Relaxed structures from a DFT study of interstitial H in amorphous In-Ga-Zn oxide (In:Ga:Zn = 2:1:3)

They can include metastable forms and reference structures, such as a clean host or a free molecule. Learned potentials proposed many of the starting structures, and made any amorphous part.

A periodic cell (Ga12HIn24O90Zn36, charge -1), relaxed in r2SCAN:
163
Lattice="12.6884 0 0 0 12.6884 0 0 0 12.6884" pbc="T T T"
O 4.366 5.497 0.048
Ga 6.183 5.971 0.117
Zn 8.889 10.226 0.137
O 1.451 1.82 0.292
Ga 1.199 3.629 0.545
O 12.248 12.242 0.536
O 6.98 0.309 0.635
In 6.045 2.375 0.579
O 12.068 3.816 0.748
O 2.183 9.457 0.695
O 4.153 12.001 0.681
O 5.653 7.851 0.832
O 12.083 9.643 0.83
Zn 8.342 4.162 0.983
Zn 11.067 5.438 1.071
O 8.813 8.369 1.062
In 0.61 8 1.349
Zn 3.905 8.414 1.317
O 9.551 11.573 1.364
In 8.832 0.94 1.515
Ga 3.457 5.497 1.645
In 5.994 11.29 1.568
O 4.358 2.492 1.717
O 7.178 5.83 1.723
O 10.878 1.481 1.777
Ga 11.298 11.096 1.783
Zn 2.895 10.922 1.892
Zn 3.804 0.739 2.043
In 0.442 0.851 1.961
O 2.172 4.254 1.976
O 2.585 7.102 1.996
Zn 7.106 8.413 2.042
O 7.457 2.62 2.122
O 11.668 6.869 2.141
O 9.744 4.432 2.245
Zn 10.195 8.205 2.374
O 4.399 9.855 2.54
O 7.242 10.207 2.842
O 2.229 12.561 2.783
In 11.079 3.092 3.053
O 4.604 5.235 3.124
O 5.364 0.001 3.195
O 10.629 9.919 3.217
Ga 6.32 5.88 3.337
O 12.23 11.991 3.286
O 0.34 2.431 3.396
Zn 6.674 1.473 3.467
Zn 4.249 3.308 3.454
O 8.341 0.431 3.603
O 0.592 8.332 3.603
Zn 1.399 4.04 3.74
Zn 9.21 5.332 3.822
In 8.877 11.055 3.816
O 6.528 7.669 3.945
Zn 2.238 7.264 4.021
O 9.712 7.227 4.08
Zn 4.994 8.926 4.162
In 11.871 6.777 4.397
In 12.546 10.134 4.366
O 11.039 4.763 4.496
O 1.113 5.748 4.531
O 7.471 5.226 4.645
O 5.624 2.561 4.687
Zn 11.596 0.491 4.798
O 2.723 2.966 4.82
Zn 2.13 12.425 4.796
O 10.541 2.176 5.006
O 1.74 10.585 5.126
O 3.692 7.692 5.191
In 5.318 12.074 5.173
In 8.182 7.804 5.369
O 10.088 12.094 5.412
Zn 8.848 1.013 5.493
O 8.359 9.861 5.609
O 4.79 10.173 5.59
Zn 6.884 3.743 5.685
O 0.597 0.648 5.844
O 11.45 9.346 5.947
O 3.634 0.338 5.967
Ga 1.36 2.329 6.013
Ga 11.12 3.67 5.98
In 4.265 2.472 6.312
O 7.043 12.553 6.255
Zn 0.901 5.621 6.537
O 11.966 6.661 6.526
In 2.966 9.659 6.535
O 7.98 2.438 6.623
O 0.181 3.612 6.551
Zn 10.103 10.531 6.59
O 5.225 4.362 6.75
In 4.203 6.511 6.845
Zn 7.463 10.821 7.105
O 8.607 7.133 7.253
O 1.443 8.253 7.273
O 2.556 5.395 7.396
Ga 12.444 8.96 7.446
O 2.504 2.287 7.489
O 10.335 4.358 7.465
H 6.001 10.401 7.638
Zn 12.483 12.636 7.632
Zn 6.902 1.116 7.791
O 0.113 10.734 7.94
O 5.055 1.581 8.119
Zn 8.754 3.481 8.073
In 10.562 6.456 8.075
O 3.898 8.333 8.057
O 11.016 1.097 8.159
O 9.132 11.043 8.179
In 3.198 0.354 8.293
O 5.698 6.394 8.366
O 3.132 10.942 8.354
Zn 2.31 3.935 8.647
Ga 5.597 4.578 8.581
O 11.451 8.248 8.827
Ga 2.289 7.875 8.915
Zn 9.572 0.14 9.024
O 1.157 0.163 9.062
O 7.192 3.969 9.14
In 7.452 7.185 9.073
In 11.684 2.817 9.222
In 5.05 9.961 9.168
O 7.885 0.989 9.452
Ga 1.162 10.984 9.523
O 0.964 3.108 9.73
O 4.158 4.095 9.673
O 7.134 9.148 9.697
O 11.898 5.278 9.788
O 9.28 6.514 9.823
O 9.737 3.288 9.862
Zn 8.867 10.097 9.866
Zn 4.778 2.239 10.008
O 2.152 6.394 9.973
O 1.429 9.102 10.033
O 5.378 11.751 10.25
O 3.302 1.101 10.403
Zn 10.193 4.971 10.676
O 12.241 10.878 10.734
In 7.889 2.821 10.805
In 11.869 8.828 10.796
In 1.274 1.348 10.881
Ga 0.582 5.861 10.872
O 4.408 8.909 10.863
O 9.237 11.852 10.944
O 11.798 1.445 11.063
Zn 3.405 5.279 11.074
O 2.117 11.405 11.246
In 7.106 12.392 11.215
O 6.088 1.743 11.284
O 9.804 9.116 11.291
O 6.955 6.941 11.384
Zn 11.097 12.317 11.444
Zn 2.771 9.499 11.488
Zn 3.925 12.225 11.458
Zn 6.136 8.81 11.721
O 1.677 4.808 11.937
In 8.955 7.31 11.91
O 12.648 7.255 11.978
O 6.862 4.17 12.319
O 9.687 5.468 12.432
O 6.969 10.438 12.438
O 9.062 2.33 12.513
Zn 0.68 10.854 12.485
Zn 11.009 2.363 12.601

A periodic cell (Ga12HIn24O90Zn36, charge -1), relaxed in HSE06:
163
Lattice="12.6884 0 0 0 12.6884 0 0 0 12.6884" pbc="T T T"
O 4.373 5.498 0.05
Ga 6.187 5.968 0.111
Zn 8.881 10.201 0.165
O 1.455 1.827 0.304
Ga 1.203 3.634 0.544
O 6.988 0.304 0.632
In 6.062 2.379 0.569
O 12.282 12.243 0.572
O 2.184 9.453 0.696
O 4.176 11.979 0.683
O 12.079 3.818 0.762
O 5.655 7.847 0.817
O 12.09 9.649 0.903
Zn 8.347 4.159 0.972
O 8.829 8.345 1.049
Zn 11.059 5.44 1.059
Zn 3.912 8.404 1.324
O 9.589 11.597 1.303
In 0.615 8.004 1.359
In 8.829 0.937 1.509
Ga 3.464 5.498 1.643
In 6.013 11.285 1.564
O 4.399 2.465 1.73
O 7.175 5.829 1.714
O 10.863 1.478 1.795
Ga 11.304 11.118 1.812
Zn 2.926 10.91 1.899
Zn 3.83 0.714 2.045
In 0.465 0.85 1.976
O 2.193 4.244 1.969
O 2.584 7.098 1.996
Zn 7.114 8.403 2.022
O 7.466 2.601 2.105
O 11.68 6.872 2.13
O 9.749 4.429 2.231
Zn 10.219 8.229 2.366
O 4.417 9.832 2.545
O 7.289 10.209 2.793
O 2.239 12.553 2.782
In 11.077 3.092 3.049
O 4.615 5.236 3.112
O 10.607 9.95 3.232
O 5.376 12.657 3.207
Ga 6.329 5.878 3.33
O 12.242 11.992 3.311
Zn 6.658 1.465 3.448
O 0.331 2.428 3.381
Zn 4.252 3.314 3.452
O 8.337 0.427 3.595
O 0.585 8.332 3.61
Zn 1.403 4.034 3.728
Zn 9.217 5.34 3.809
In 8.865 11.07 3.832
O 6.544 7.667 3.938
Zn 2.239 7.255 4.028
O 9.721 7.234 4.071
Zn 4.988 8.905 4.182
In 11.882 6.764 4.374
In 12.546 10.128 4.368
O 11.056 4.767 4.46
O 1.113 5.742 4.526
O 7.471 5.2 4.619
O 5.606 2.544 4.688
Zn 11.585 0.511 4.799
O 2.707 2.968 4.833
Zn 2.108 12.421 4.801
O 10.539 2.204 5.003
O 3.701 7.659 5.201
O 1.721 10.584 5.159
In 5.291 12.078 5.186
In 8.194 7.835 5.334
O 10.074 12.122 5.418
Zn 8.846 1.034 5.481
O 8.354 9.88 5.585
O 4.765 10.18 5.578
Zn 6.861 3.738 5.676
O 0.585 0.665 5.854
O 3.618 0.348 5.957
Ga 1.343 2.343 6.025
Ga 11.101 3.71 5.972
O 11.461 9.397 5.965
In 4.247 2.463 6.31
O 6.996 12.535 6.275
O 0.155 3.623 6.546
Zn 0.884 5.617 6.533
O 11.961 6.687 6.494
O 7.965 2.429 6.614
In 2.972 9.675 6.554
Zn 10.085 10.555 6.583
O 5.202 4.342 6.757
In 4.176 6.507 6.872
Zn 7.447 10.811 7.099
O 8.582 7.215 7.228
O 10.211 4.478 7.345
O 1.447 8.284 7.285
O 2.531 5.404 7.426
O 2.491 2.281 7.491
Ga 12.452 8.987 7.451
H 6.01 10.245 7.604
Zn 12.508 12.647 7.639
Zn 6.889 1.126 7.794
In 10.52 6.505 8.007
O 0.099 10.748 7.988
O 5.033 1.577 8.114
Zn 8.752 3.492 8.053
O 3.892 8.326 8.063
O 11.024 1.075 8.2
O 9.109 11.027 8.179
In 3.194 0.358 8.303
O 5.714 6.375 8.339
O 3.199 10.963 8.325
Ga 5.595 4.564 8.577
Zn 2.301 3.915 8.659
O 11.453 8.247 8.809
Ga 2.287 7.893 8.922
Zn 9.553 0.114 9.026
In 7.438 7.209 9.046
O 1.168 0.155 9.091
O 7.179 3.931 9.134
In 5.055 9.982 9.163
In 11.691 2.713 9.33
O 7.883 0.996 9.454
Ga 1.106 10.996 9.579
O 4.16 4.09 9.676
O 7.128 9.143 9.712
O 0.963 3.063 9.756
O 9.756 3.304 9.824
O 11.933 5.294 9.792
O 9.262 6.531 9.773
Zn 8.858 10.091 9.876
Zn 4.787 2.229 10.012
O 2.165 6.432 10.002
O 1.423 9.121 10.03
O 5.409 11.75 10.256
O 3.313 1.088 10.41
Zn 10.213 5.009 10.613
In 7.907 2.815 10.792
In 11.854 8.806 10.772
O 12.225 10.849 10.787
In 1.303 1.323 10.918
Ga 0.593 5.884 10.88
O 4.407 8.953 10.855
O 9.231 11.852 10.929
O 11.815 1.408 11.116
Zn 3.406 5.281 11.075
In 7.119 12.396 11.225
O 6.107 1.748 11.289
O 9.809 9.094 11.285
O 2.103 11.416 11.266
O 6.959 6.934 11.38
Zn 2.758 9.5 11.484
Zn 3.939 12.204 11.454
Zn 11.078 12.288 11.51
Zn 6.133 8.811 11.709
O 1.675 4.814 11.938
In 8.947 7.301 11.889
O 12.668 7.288 11.977
O 6.871 4.166 12.316
O 9.711 5.48 12.389
O 6.975 10.437 12.441
O 9.068 2.32 12.493
Zn 0.677 10.827 12.523
Zn 11.015 2.36 12.637

A periodic cell (Ga12HIn24O90Zn36, charge +1), relaxed in r2SCAN:
163
Lattice="12.6884 0 0 0 12.6884 0 0 0 12.6884" pbc="T T T"
O 4.374 5.497 0.036
Ga 6.183 5.966 0.082
Zn 8.835 10.295 0.146
O 1.428 1.777 0.281
O 12.201 12.2 0.483
In 6.066 2.371 0.564
Ga 1.217 3.587 0.576
O 12.079 9.613 0.646
O 6.962 0.286 0.68
O 4.128 11.956 0.706
O 12.085 3.831 0.771
O 2.166 9.472 0.762
Zn 8.339 4.169 0.971
Zn 11.064 5.464 1.029
O 5.601 7.815 0.961
O 8.789 8.419 1.049
In 0.606 7.982 1.365
In 8.827 0.942 1.54
Zn 3.876 8.411 1.488
O 9.509 11.546 1.542
Ga 3.477 5.48 1.636
In 5.978 11.298 1.642
O 4.394 2.462 1.724
O 7.193 5.829 1.681
O 10.888 1.473 1.752
Ga 11.288 11.037 1.759
In 0.424 0.826 1.942
O 2.215 4.215 1.985
O 2.563 7.062 2.002
Zn 2.894 10.92 1.984
Zn 3.794 0.734 2.052
O 7.464 2.617 2.115
O 11.667 6.875 2.133
Zn 7.119 8.409 2.083
O 9.759 4.446 2.215
Zn 10.163 8.168 2.354
O 4.37 9.859 2.681
O 2.224 12.573 2.805
O 7.201 10.19 2.926
In 11.117 3.119 3
O 4.621 5.236 3.116
O 10.705 9.855 3.193
O 12.253 11.954 3.237
Ga 6.35 5.851 3.313
O 5.326 12.653 3.278
Zn 6.629 1.468 3.445
O 0.353 2.411 3.382
Zn 4.253 3.314 3.446
O 0.627 8.329 3.598
O 8.28 0.433 3.656
Zn 1.411 4.025 3.738
Zn 9.23 5.309 3.817
In 8.912 11.057 3.784
Zn 2.262 7.231 4.02
O 6.559 7.633 3.964
O 9.732 7.21 4.058
Zn 5.101 8.946 4.256
In 11.885 6.777 4.383
In 12.599 10.133 4.361
O 11.066 4.769 4.479
O 1.126 5.736 4.532
O 7.49 5.165 4.609
Zn 11.661 0.512 4.749
O 5.632 2.565 4.686
O 2.742 2.959 4.82
Zn 2.196 12.443 4.814
O 10.587 2.192 4.962
O 3.697 7.707 5.215
O 1.793 10.597 5.155
In 8.228 7.831 5.334
In 5.386 12.002 5.251
Zn 8.933 1.074 5.43
O 10.127 12.135 5.352
O 8.422 9.873 5.632
Zn 6.912 3.709 5.677
O 0.644 0.652 5.834
O 4.972 10.083 5.832
O 3.693 0.31 6.018
Ga 1.388 2.346 6.019
Ga 11.152 3.671 5.955
O 11.508 9.438 5.982
In 4.3 2.474 6.304
Zn 0.898 5.631 6.526
O 11.967 6.694 6.525
In 3.008 9.543 6.463
Zn 10.117 10.607 6.544
O 7.981 2.345 6.619
O 0.205 3.629 6.561
O 6.954 12.286 6.568
O 5.236 4.378 6.75
In 4.257 6.481 6.84
O 8.65 7.098 7.185
O 1.413 8.31 7.29
Zn 7.509 10.578 7.293
O 2.543 2.322 7.485
O 10.366 4.338 7.46
O 2.537 5.513 7.452
Ga 12.413 8.976 7.497
Zn 12.594 0.01 7.627
Zn 6.9 1.05 7.86
O 11.144 1.228 8.047
Zn 8.75 3.488 8.027
In 10.548 6.466 8.059
O 3.852 8.293 8.092
O 0.045 10.761 8.141
O 5.083 1.623 8.156
O 9.336 11.15 8.235
In 3.291 0.409 8.289
O 3.16 10.931 8.335
O 5.728 6.387 8.376
Zn 2.354 3.976 8.628
Ga 5.63 4.572 8.59
Zn 9.605 0.376 8.696
O 6.891 9.366 8.689
In 7.451 7.344 8.927
Ga 2.226 7.776 8.89
O 11.45 8.237 8.881
O 1.267 0.142 9.038
O 7.175 3.829 9.099
In 11.705 2.978 9.152
In 4.915 9.874 9.197
Ga 1.518 10.938 9.369
O 7.965 0.886 9.496
H 11.966 10.944 9.54
O 0.993 3.145 9.691
O 4.176 4.106 9.674
O 9.726 3.283 9.829
O 11.847 5.248 9.809
O 9.183 6.547 9.781
Zn 9.535 10.404 9.944
O 2.111 6.365 10.018
O 1.398 9.085 10.038
Zn 4.774 2.269 10.06
O 5.333 11.68 10.219
O 3.318 1.082 10.449
O 11.734 10.877 10.517
Zn 10.079 4.99 10.637
In 1.269 1.395 10.837
In 7.915 2.762 10.792
Ga 0.567 5.756 10.897
In 11.893 8.73 10.897
O 4.351 8.852 10.92
O 11.801 1.499 11.03
Zn 3.404 5.261 11.081
O 2.048 11.332 11.21
In 7.063 12.331 11.24
O 6.113 1.69 11.279
O 9.798 9.066 11.266
O 6.871 7.109 11.359
O 9.161 11.786 11.353
Zn 3.901 12.199 11.491
Zn 10.979 12.499 11.54
Zn 2.696 9.376 11.56
O 1.693 4.721 11.933
In 8.88 7.331 11.9
O 12.68 7.16 12.02
Zn 5.94 8.816 11.963
O 6.869 4.182 12.269
O 9.664 5.508 12.406
O 9.068 2.327 12.517
O 6.874 10.409 12.476
Zn 0.72 10.868 12.518
Zn 11.01 2.421 12.588

A periodic cell (Ga12HIn24O90Zn36, charge +1), relaxed in HSE06:
163
Lattice="12.6884 0 0 0 12.6884 0 0 0 12.6884" pbc="T T T"
O 4.385 5.497 0.04
Ga 6.191 5.966 0.079
Zn 8.832 10.302 0.168
O 1.431 1.775 0.295
O 12.221 12.204 0.508
In 6.078 2.37 0.556
Ga 1.225 3.582 0.59
O 6.969 0.281 0.681
O 12.088 9.629 0.724
O 4.148 11.937 0.715
O 12.098 3.835 0.789
O 2.169 9.45 0.753
Zn 8.338 4.168 0.965
Zn 11.051 5.463 1.012
O 5.603 7.81 0.952
O 8.804 8.421 1.031
In 0.606 7.991 1.369
In 8.824 0.949 1.538
Zn 3.876 8.399 1.48
O 9.53 11.566 1.539
Ga 3.481 5.48 1.633
In 5.992 11.295 1.645
O 4.435 2.428 1.743
O 7.196 5.833 1.673
O 10.877 1.475 1.77
Ga 11.3 11.053 1.791
In 0.439 0.819 1.956
O 2.245 4.194 1.988
O 2.56 7.052 2.002
Zn 2.913 10.903 1.978
Zn 3.813 0.705 2.064
O 7.466 2.605 2.099
O 11.673 6.878 2.114
Zn 7.124 8.411 2.06
O 9.764 4.438 2.199
Zn 10.186 8.197 2.34
O 4.378 9.836 2.678
O 2.228 12.556 2.805
O 7.237 10.195 2.892
In 11.117 3.12 3
O 4.632 5.237 3.104
O 10.687 9.879 3.221
Ga 6.356 5.851 3.302
O 12.268 11.954 3.261
O 5.337 12.621 3.299
Zn 6.609 1.462 3.428
O 0.346 2.405 3.367
Zn 4.252 3.32 3.442
O 8.277 0.446 3.647
O 0.615 8.328 3.597
Zn 1.416 4.014 3.731
Zn 9.23 5.316 3.8
In 8.909 11.087 3.777
Zn 2.257 7.223 4.017
O 9.732 7.216 4.037
O 6.565 7.635 3.951
In 11.89 6.76 4.346
Zn 5.081 8.922 4.261
O 11.075 4.77 4.444
In 12.595 10.122 4.366
O 1.125 5.729 4.521
O 7.485 5.137 4.577
O 5.613 2.549 4.69
Zn 11.66 0.531 4.755
O 2.73 2.955 4.83
Zn 2.17 12.431 4.824
O 10.594 2.222 4.967
O 3.691 7.681 5.231
O 1.776 10.585 5.178
In 8.236 7.889 5.275
In 5.357 11.997 5.271
O 10.116 12.169 5.349
Zn 8.94 1.115 5.404
O 8.412 9.911 5.611
Zn 6.888 3.706 5.666
O 4.936 10.081 5.812
O 0.635 0.665 5.854
O 3.674 0.309 6.025
Ga 1.374 2.358 6.031
Ga 11.14 3.715 5.954
O 11.518 9.491 6.005
In 4.284 2.461 6.3
O 0.193 3.648 6.542
Zn 0.882 5.632 6.51
O 11.951 6.704 6.471
In 3.003 9.533 6.468
Zn 10.101 10.639 6.528
O 7.967 2.343 6.613
O 6.894 12.27 6.6
O 5.201 4.368 6.755
In 4.238 6.472 6.857
O 8.609 7.185 7.133
O 1.408 8.322 7.289
Zn 7.507 10.579 7.3
O 10.261 4.444 7.366
O 2.538 2.33 7.483
O 2.502 5.561 7.498
Ga 12.427 9.017 7.502
Zn 12.607 0.032 7.66
Zn 6.89 1.057 7.864
In 10.482 6.52 7.946
Zn 8.749 3.491 8.017
O 11.155 1.238 8.113
O 3.842 8.287 8.095
O 5.062 1.62 8.151
O 0.049 10.777 8.182
O 9.334 11.143 8.241
In 3.285 0.416 8.292
O 3.173 10.938 8.344
O 5.734 6.368 8.353
Zn 2.353 3.972 8.635
Ga 5.625 4.558 8.586
Zn 9.6 0.363 8.705
O 6.86 9.36 8.68
O 11.458 8.209 8.839
In 7.432 7.358 8.885
Ga 2.218 7.744 8.872
O 1.289 0.141 9.061
O 7.16 3.804 9.096
In 4.905 9.876 9.205
In 11.72 2.918 9.295
Ga 1.538 10.934 9.379
O 7.964 0.89 9.502
H 11.993 10.943 9.588
O 1.023 3.098 9.715
O 4.178 4.099 9.677
O 9.169 6.575 9.708
O 9.724 3.302 9.805
O 11.884 5.179 9.86
O 1.392 9.072 10.017
Zn 9.546 10.404 9.957
Zn 4.781 2.254 10.064
O 2.115 6.381 10.056
O 5.36 11.662 10.239
O 3.336 1.057 10.461
Zn 10.075 5.042 10.572
O 11.75 10.849 10.553
In 7.925 2.761 10.786
In 11.898 8.691 10.834
In 1.305 1.376 10.868
Ga 0.578 5.752 10.927
O 4.355 8.874 10.924
O 11.822 1.486 11.072
Zn 3.408 5.255 11.089
O 9.831 9.036 11.243
O 2.047 11.307 11.218
O 6.13 1.694 11.285
In 7.071 12.333 11.251
O 6.883 7.106 11.362
O 9.163 11.779 11.351
Zn 2.672 9.335 11.544
Zn 3.913 12.163 11.494
Zn 10.99 12.478 11.583
In 8.878 7.341 11.885
O 1.703 4.721 11.96
O 0.005 7.188 12.012
Zn 5.945 8.814 11.961
O 6.873 4.176 12.269
O 9.675 5.532 12.364
O 9.075 2.316 12.502
O 6.88 10.409 12.484
Zn 0.702 10.845 12.521
Zn 11.016 2.422 12.626

A periodic cell (Ga12HIn24O90Zn36, charge +1), relaxed in r2SCAN:
163
Lattice="12.6884 0 0 0 12.6884 0 0 0 12.6884" pbc="T T T"
O 4.383 5.499 0.014
Ga 6.193 5.966 0.062
Zn 8.862 10.311 0.116
O 1.423 1.809 0.308
In 6.062 2.36 0.558
Ga 1.203 3.623 0.568
O 12.165 12.217 0.569
O 6.967 0.274 0.662
O 2.162 9.452 0.748
O 4.127 11.989 0.674
O 12.072 3.833 0.768
O 5.611 7.814 0.929
O 12.05 9.608 0.858
Zn 8.339 4.162 0.961
Zn 11.05 5.464 1.028
O 8.841 8.441 1.024
In 0.626 7.968 1.386
Zn 3.88 8.404 1.469
In 8.813 0.939 1.556
Ga 3.495 5.467 1.618
In 5.964 11.295 1.603
O 9.463 11.535 1.578
O 4.396 2.465 1.726
O 7.207 5.853 1.666
O 10.863 1.48 1.78
Ga 11.252 11.066 1.849
Zn 2.874 10.934 1.925
In 0.422 0.836 1.969
O 2.217 4.222 1.974
O 2.585 7.048 1.995
Zn 7.181 8.327 2.021
Zn 3.793 0.735 2.052
O 7.45 2.611 2.117
O 11.685 6.854 2.135
O 9.75 4.443 2.209
Zn 10.227 8.206 2.341
O 4.385 9.896 2.584
O 2.218 12.572 2.79
In 11.104 3.12 3.017
O 7.127 10.136 2.952
O 4.64 5.215 3.093
Ga 6.359 5.84 3.304
O 10.653 9.876 3.275
O 12.249 11.965 3.296
O 5.323 12.644 3.268
Zn 6.609 1.466 3.443
O 0.345 2.417 3.4
Zn 4.258 3.304 3.455
O 0.646 8.297 3.621
O 8.251 0.422 3.675
Zn 1.415 4.019 3.723
Zn 9.23 5.316 3.807
In 8.861 11.049 3.811
O 6.632 7.616 3.927
Zn 2.296 7.168 4.004
O 9.754 7.208 4.037
Zn 5.458 9.196 4.063
In 11.897 6.761 4.382
In 12.621 10.114 4.353
O 11.055 4.762 4.482
O 1.125 5.712 4.532
O 7.49 5.143 4.599
O 5.624 2.55 4.705
Zn 11.632 0.505 4.78
O 2.743 2.976 4.827
Zn 2.195 12.427 4.806
O 10.569 2.19 4.976
O 1.852 10.559 5.078
O 3.747 7.596 5.187
In 8.265 7.808 5.33
In 5.357 12.068 5.278
O 10.092 12.139 5.381
Zn 8.913 1.07 5.451
O 8.413 9.856 5.639
Zn 6.915 3.695 5.679
O 5.039 10.085 5.712
O 0.649 0.645 5.822
O 3.665 0.361 5.998
Ga 1.374 2.346 5.997
Ga 11.145 3.672 5.962
O 11.53 9.425 5.975
In 3.106 9.378 6.229
In 4.278 2.489 6.324
Zn 0.917 5.626 6.531
O 11.979 6.662 6.516
Zn 10.133 10.583 6.529
O 7.972 2.341 6.643
O 0.193 3.613 6.574
O 6.94 12.289 6.59
O 5.262 4.364 6.77
In 4.269 6.433 6.841
O 8.663 7.074 7.182
O 1.464 8.258 7.234
Zn 7.521 10.581 7.292
O 2.565 5.432 7.419
O 2.501 2.313 7.494
O 10.372 4.334 7.476
Ga 12.498 9.009 7.462
Zn 12.594 0 7.597
Zn 6.877 1.058 7.878
O 0.314 10.773 7.95
O 11.147 1.217 8.039
Zn 8.752 3.498 8.035
H 2.289 10.806 8.024
In 10.581 6.484 8.058
O 3.874 8.338 8.053
O 3.251 11.008 8.073
O 5.052 1.621 8.169
O 9.366 11.145 8.22
In 3.212 0.453 8.334
O 5.72 6.386 8.402
Zn 2.34 3.967 8.645
Ga 5.635 4.569 8.614
Zn 9.609 0.37 8.697
O 6.901 9.36 8.678
O 11.472 8.301 8.824
In 7.462 7.337 8.917
Ga 2.245 7.867 8.887
O 1.181 0.165 9.122
In 11.704 2.971 9.131
O 7.182 3.826 9.117
In 4.926 9.856 9.176
O 7.963 0.868 9.502
O 0.972 3.174 9.721
O 4.171 4.11 9.684
Ga 0.864 11.064 9.737
O 9.737 3.281 9.838
O 11.853 5.303 9.787
O 9.21 6.569 9.774
Zn 9.628 10.414 9.914
O 2.12 6.418 9.984
O 1.384 9.14 10.026
Zn 4.773 2.276 10.07
O 5.289 11.677 10.176
O 3.294 1.108 10.448
Zn 10.098 4.996 10.629
O 11.967 10.855 10.717
In 7.924 2.75 10.799
In 11.907 8.711 10.846
In 1.25 1.441 10.894
Ga 0.578 5.796 10.876
O 4.324 8.873 10.905
O 11.785 1.489 11.05
Zn 3.4 5.307 11.06
O 9.837 9.081 11.241
In 7.058 12.312 11.212
O 6.112 1.676 11.273
O 6.888 7.117 11.34
O 1.979 11.392 11.312
O 9.195 11.772 11.331
Zn 2.677 9.467 11.533
Zn 3.861 12.206 11.468
Zn 11.025 12.453 11.568
O 1.691 4.762 11.926
In 8.903 7.347 11.875
Zn 5.929 8.816 11.936
O 12.683 7.186 12.019
O 6.866 4.175 12.267
O 9.662 5.515 12.393
O 6.885 10.409 12.44
O 9.056 2.331 12.532
Zn 11 2.406 12.604
Zn 0.619 10.821 12.602

A periodic cell (Ga12HIn24O90Zn36, charge +1), relaxed in HSE06:
163
Lattice="12.6884 0 0 0 12.6884 0 0 0 12.6884" pbc="T T T"
O 4.387 5.503 0.016
Ga 6.197 5.964 0.065
Zn 8.857 10.318 0.136
O 1.413 1.817 0.304
In 6.069 2.36 0.56
Ga 1.198 3.63 0.562
O 12.177 12.222 0.591
O 6.973 0.271 0.665
O 2.155 9.442 0.744
O 4.147 11.994 0.678
O 12.074 3.833 0.769
O 5.612 7.807 0.933
O 12.052 9.621 0.932
Zn 8.337 4.156 0.962
Zn 11.039 5.458 1.021
O 8.857 8.442 1.008
In 0.626 7.979 1.388
Zn 3.881 8.397 1.476
In 8.809 0.945 1.558
Ga 3.499 5.469 1.615
In 5.97 11.297 1.599
O 9.476 11.552 1.578
O 4.43 2.442 1.749
O 7.207 5.854 1.667
O 10.848 1.479 1.794
Zn 2.892 10.931 1.901
Ga 11.258 11.087 1.878
In 0.437 0.833 1.971
O 2.231 4.215 1.957
O 2.583 7.045 1.992
Zn 7.196 8.319 1.999
Zn 3.811 0.717 2.071
O 7.449 2.596 2.11
O 11.696 6.854 2.116
O 9.755 4.43 2.2
Zn 10.261 8.235 2.323
O 4.402 9.897 2.562
O 2.219 12.562 2.785
O 7.144 10.143 2.934
In 11.101 3.115 3.018
O 4.647 5.222 3.085
Ga 6.361 5.853 3.302
O 10.632 9.9 3.298
O 12.264 11.96 3.317
O 5.332 12.618 3.291
Zn 6.596 1.455 3.436
O 0.337 2.411 3.375
Zn 4.272 3.316 3.46
O 0.632 8.289 3.623
O 8.252 0.428 3.671
Zn 1.425 4 3.705
Zn 9.226 5.319 3.791
In 8.857 11.071 3.808
O 6.651 7.625 3.922
Zn 2.286 7.148 3.997
O 9.764 7.209 4.012
Zn 5.516 9.243 4.033
In 11.899 6.737 4.354
In 12.616 10.098 4.353
O 11.047 4.755 4.464
O 1.115 5.694 4.508
O 7.484 5.127 4.578
O 5.613 2.535 4.715
Zn 11.63 0.509 4.783
O 2.738 2.97 4.83
Zn 2.166 12.408 4.809
O 10.58 2.206 4.979
O 1.837 10.54 5.1
O 3.717 7.552 5.215
In 8.293 7.835 5.293
In 5.318 12.069 5.301
Zn 8.924 1.104 5.431
O 10.08 12.159 5.383
O 8.402 9.87 5.621
Zn 6.894 3.697 5.675
O 5.007 10.083 5.676
O 0.64 0.652 5.836
O 3.638 0.364 6
Ga 1.373 2.346 6
Ga 11.145 3.694 5.963
O 11.54 9.461 5.99
In 3.106 9.344 6.206
In 4.267 2.48 6.324
O 0.196 3.621 6.538
Zn 0.911 5.614 6.506
O 11.967 6.652 6.477
Zn 10.12 10.598 6.514
O 7.964 2.342 6.641
O 6.876 12.275 6.618
O 5.237 4.353 6.777
In 4.249 6.418 6.862
O 8.665 7.11 7.141
O 1.463 8.278 7.236
Zn 7.51 10.579 7.282
O 10.34 4.366 7.449
O 2.539 5.454 7.447
O 2.499 2.317 7.493
Ga 12.51 9.045 7.468
Zn 12.603 0.017 7.623
Zn 6.865 1.062 7.884
Zn 8.752 3.491 8.036
In 10.572 6.495 8.008
O 0.293 10.792 7.989
O 11.142 1.215 8.085
O 3.873 8.348 8.052
H 2.367 10.787 8.056
O 3.306 11.038 8.117
O 5.035 1.621 8.167
O 9.347 11.133 8.219
In 3.202 0.471 8.346
O 5.733 6.372 8.377
Zn 2.329 3.962 8.649
Ga 5.631 4.559 8.613
Zn 9.597 0.347 8.708
O 6.893 9.351 8.675
O 11.484 8.283 8.795
In 7.463 7.338 8.863
Ga 2.247 7.867 8.878
O 1.194 0.164 9.145
O 7.172 3.812 9.12
In 11.69 2.924 9.217
In 4.931 9.861 9.189
O 7.958 0.877 9.51
O 0.964 3.142 9.721
O 4.172 4.11 9.688
O 9.196 6.59 9.726
O 9.731 3.301 9.842
O 11.869 5.301 9.798
Ga 0.887 11.063 9.756
Zn 9.538 10.383 9.912
O 2.126 6.44 9.999
O 1.392 9.142 10.007
Zn 4.775 2.271 10.077
O 5.324 11.664 10.207
O 3.296 1.106 10.454
Zn 10.1 5.038 10.594
In 7.925 2.752 10.802
In 11.903 8.704 10.795
O 12.02 10.832 10.777
In 1.261 1.438 10.908
Ga 0.581 5.821 10.88
O 4.334 8.893 10.909
O 11.789 1.474 11.07
Zn 3.396 5.31 11.065
O 9.848 9.059 11.215
In 7.062 12.322 11.231
O 6.12 1.684 11.286
O 1.999 11.376 11.324
O 9.189 11.759 11.318
O 6.896 7.11 11.357
Zn 2.667 9.444 11.527
Zn 3.87 12.195 11.466
Zn 11.034 12.423 11.583
O 1.679 4.767 11.92
In 8.898 7.353 11.862
Zn 5.933 8.808 11.944
O 0.008 7.23 12.002
O 6.865 4.169 12.277
O 9.67 5.54 12.369
O 9.052 2.321 12.524
O 6.888 10.407 12.456
Zn 10.998 2.398 12.626
Zn 0.599 10.806 12.6
